Relaxed crystal structures

ZrRh3Ge2 (P63/mmc), relaxed in r2SCAN:
{"group": "P6_3/mmc", "cell": {"a": 4.252, "c": 11.72}, "sites": [["Zr", "2b", 0, 0, 0.25], ["Rh", "2a", 0, 0, 0], ["Rh", "4f", "1/3", "2/3", 0.1256], ["Ge", "4f", "1/3", "2/3", 0.5921]]}

LaNi3Ge2 (P63/mmc), relaxed in r2SCAN:
{"group": "P6_3/mmc", "cell": {"a": 4.032, "c": 13.778}, "sites": [["La", "2b", 0, 0, 0.25], ["Ni", "2a", 0, 0, 0], ["Ni", "4f", "1/3", "2/3", 0.0725], ["Ge", "4f", "1/3", "2/3", 0.5995]]}

CaZnGe (P63/mmc), relaxed in r2SCAN:
{"group": "P6_3/mmc", "cell": {"a": 4.221, "c": 17.044}, "sites": [["Ca", "2a", 0, 0, 0], ["Ca", "2b", 0, 0, 0.25], ["Zn", "4f", "1/3", "2/3", 0.1254], ["Ge", "4f", "1/3", "2/3", 0.6224]]}

YGaGe (P63/mmc), relaxed in r2SCAN:
{"group": "P6_3/mmc", "cell": {"a": 4.179, "c": 16.338}, "sites": [["Y", "2a", 0, 0, 0], ["Y", "2b", 0, 0, 0.25], ["Ga", "4f", "1/3", "2/3", 0.1343], ["Ge", "4f", "1/3", "2/3", 0.617]]}
